Relaxed structures: P6/mmm ZrB2(10-11) on F-43m TaRuSb(110)

4 cells of ZrB2(10-11) on 2 of TaRuSb(110), with [1-210] along [001]; the film is strained by −3.0% and −3.1% in the plane and +0.6% along its normal. The learned potential PET-MAD placed the film on the substrate, for up to three pairs of terminations. DFT then relaxed up to 6 Å on each side of the interface, with the rest of the substrate held and the rest of the film rigid, and the same atoms of each slab alone.

The interface (48 B, 22 Ru, 22 Sb, 22 Ta and 24 Zr atoms), relaxed in r2SCAN+rVV10:
138
Lattice="0 6.1405 0 -8.684 0 0 0 0 50.4" pbc="T T F"
Sb -8.681 2.966 7.534
Sb -4.339 2.966 7.534
Ru -6.508 4.646 7.846
Ru -2.166 4.646 7.846
Ta -8.682 6.138 7.846
Ta -4.34 6.138 7.846
Ta -6.511 3.086 9.817
Ta -2.169 3.086 9.817
Sb -6.513 0.018 9.941
Sb -2.171 0.018 9.941
Ru -4.342 1.495 9.887
Ru 0 1.495 9.887
Sb -4.342 3.068 12.029
Sb 0 3.068 12.029
Ru -6.513 4.607 12.064
Ru -2.171 4.607 12.064
Ta -8.682 6.13 12.075
Ta -4.34 6.13 12.075
Sb -6.513 0 14.214
Sb -2.171 0 14.214
Ru -4.342 1.535 14.214
Ru 0 1.535 14.214
Ta -6.513 3.07 14.214
Ta -2.171 3.07 14.214
Ta -4.342 0 16.385
Ta 0 0 16.385
Sb -4.342 3.07 16.385
Sb 0 3.07 16.385
Ru -6.513 4.605 16.385
Ru -2.171 4.605 16.385
Sb -6.513 0 18.556
Sb -2.171 0 18.556
Ru -4.342 1.535 18.556
Ru 0 1.535 18.556
Ta -6.513 3.07 18.556
Ta -2.171 3.07 18.556
Ta -4.342 0 20.727
Ta 0 0 20.727
Sb -4.342 3.07 20.727
Sb 0 3.07 20.727
Ru -6.513 4.605 20.727
Ru -2.171 4.605 20.727
Sb -6.513 0 22.898
Sb -2.171 0 22.898
Ru -4.342 1.535 22.898
Ru 0 1.535 22.898
Ta -6.513 3.07 22.898
Ta -2.171 3.07 22.898
Sb -4.335 3.077 25.045
Ta -4.339 0.009 25.071
Sb -0.007 3.059 25.07
Ru -6.516 4.599 25.064
Ru -2.175 4.602 25.069
Ta -0.03 6.136 25.084
Sb -6.531 0.047 27.217
Ru -0.06 1.474 27.221
Ru -4.358 1.564 27.212
Ta -2.16 2.984 27.24
Ta -6.491 3.142 27.193
Sb -2.241 6.038 27.32
Sb -8.401 2.974 29.337
Sb -4.406 3.19 29.295
Ru -2.053 4.317 29.396
Ru -6.381 4.9 29.464
Ta -0.144 5.998 29.491
Ta -4.376 0.272 29.623
B -0.759 0.684 31.532
B -5.123 2.15 31.452
B -0.823 3.767 31.465
B -5.171 5.205 31.48
Zr -2.692 2.199 31.726
Zr -7.029 0.67 31.753
Zr -7.055 3.719 31.813
Zr -2.706 5.265 31.843
B -4.579 0.631 32.088
B -0.29 2.201 32.215
B -4.6 3.7 32.21
B -0.26 5.268 32.153
B -3.491 0.648 33.608
B -7.839 2.197 33.618
B -3.494 3.706 33.621
B -7.831 5.261 33.609
Zr -1.044 0.648 33.99
Zr -5.384 2.179 33.985
Zr -1.058 3.728 33.987
Zr -5.392 5.255 33.977
B -7.29 0.654 34.326
B -2.947 2.183 34.323
B -7.292 3.724 34.343
B -2.948 5.254 34.343
B -6.206 0.65 35.809
B -1.86 2.185 35.805
B -6.204 3.72 35.809
B -1.862 5.255 35.816
Zr -3.758 0.647 36.164
Zr -8.101 2.185 36.17
Zr -3.758 3.716 36.17
Zr -8.099 5.255 36.174
B -1.315 0.649 36.535
B -5.657 2.184 36.535
B -1.315 3.719 36.535
B -5.657 5.255 36.535
B -0.229 0.649 37.992
B -4.571 2.184 37.992
B -0.229 3.719 37.992
B -4.571 5.254 37.992
Zr -6.483 0.649 38.351
Zr -2.141 2.184 38.351
Zr -6.483 3.72 38.351
Zr -2.141 5.255 38.351
B -4.039 0.649 38.706
B -8.381 2.184 38.706
B -4.039 3.72 38.706
B -8.381 5.255 38.706
B -2.957 0.648 40.185
B -7.299 2.183 40.185
B -2.957 3.718 40.185
B -7.299 5.253 40.185
Zr -0.512 0.648 40.501
Zr -4.854 2.183 40.501
Zr -0.512 3.718 40.501
Zr -4.854 5.253 40.501
B -6.753 0.649 40.887
B -2.411 2.184 40.887
B -6.753 3.719 40.887
B -2.411 5.254 40.887
B -5.636 0.648 42.429
B -1.294 2.183 42.429
B -5.636 3.718 42.429
B -1.294 5.253 42.429
Zr -3.203 0.649 42.694
Zr -7.545 2.184 42.694
Zr -3.203 3.719 42.694
Zr -7.545 5.254 42.694
B -0.703 0.648 42.939
B -5.045 2.183 42.939
B -0.703 3.718 42.939
B -5.045 5.253 42.939

The strained slab of P6/mmm ZrB2(10-11) alone (48 B and 24 Zr atoms), relaxed in r2SCAN+rVV10:
72
Lattice="0 6.1405 0 -8.684 0 0 0 0 25.6" pbc="T T F"
B -0.96 0.625 7.122
B -5.302 2.161 7.122
B -0.96 3.696 7.122
B -5.302 5.231 7.122
Zr -7.117 0.626 7.299
Zr -2.775 2.161 7.299
Zr -7.117 3.696 7.299
Zr -2.775 5.231 7.299
B -4.706 0.626 7.658
B -0.364 2.16 7.658
B -4.706 3.696 7.658
B -0.364 5.231 7.658
B -3.577 0.625 9.137
B -7.919 2.161 9.137
B -3.577 3.696 9.137
B -7.919 5.231 9.137
Zr -1.129 0.625 9.547
Zr -5.471 2.161 9.547
Zr -1.129 3.696 9.547
Zr -5.471 5.231 9.547
B -7.366 0.625 9.85
B -3.024 2.161 9.85
B -7.366 3.696 9.85
B -3.023 5.231 9.85
B -6.279 0.625 11.353
B -1.937 2.161 11.353
B -6.279 3.696 11.353
B -1.937 5.231 11.353
Zr -3.826 0.625 11.706
Zr -8.168 2.161 11.706
Zr -3.826 3.696 11.706
Zr -8.168 5.231 11.706
B -1.387 0.625 12.073
B -5.729 2.161 12.073
B -1.387 3.696 12.073
B -5.729 5.231 12.073
B -0.301 0.625 13.53
B -4.643 2.16 13.53
B -0.301 3.696 13.53
B -4.643 5.231 13.53
Zr -6.555 0.626 13.888
Zr -2.213 2.161 13.888
Zr -6.555 3.696 13.888
Zr -2.213 5.231 13.888
B -4.111 0.626 14.244
B -8.453 2.161 14.244
B -4.111 3.696 14.244
B -8.453 5.231 14.244
B -3.029 0.625 15.722
B -7.371 2.16 15.722
B -3.029 3.695 15.722
B -7.371 5.23 15.722
Zr -0.584 0.624 16.039
Zr -4.926 2.159 16.039
Zr -0.584 3.695 16.039
Zr -4.926 5.23 16.039
B -6.826 0.625 16.424
B -2.483 2.16 16.424
B -6.826 3.695 16.424
B -2.483 5.23 16.424
B -5.708 0.624 17.967
B -1.366 2.159 17.967
B -5.708 3.695 17.967
B -1.366 5.23 17.967
Zr -3.275 0.625 18.232
Zr -7.617 2.16 18.232
Zr -3.275 3.696 18.232
Zr -7.617 5.231 18.232
B -0.775 0.624 18.477
B -5.117 2.16 18.477
B -0.775 3.695 18.477
B -5.117 5.23 18.477
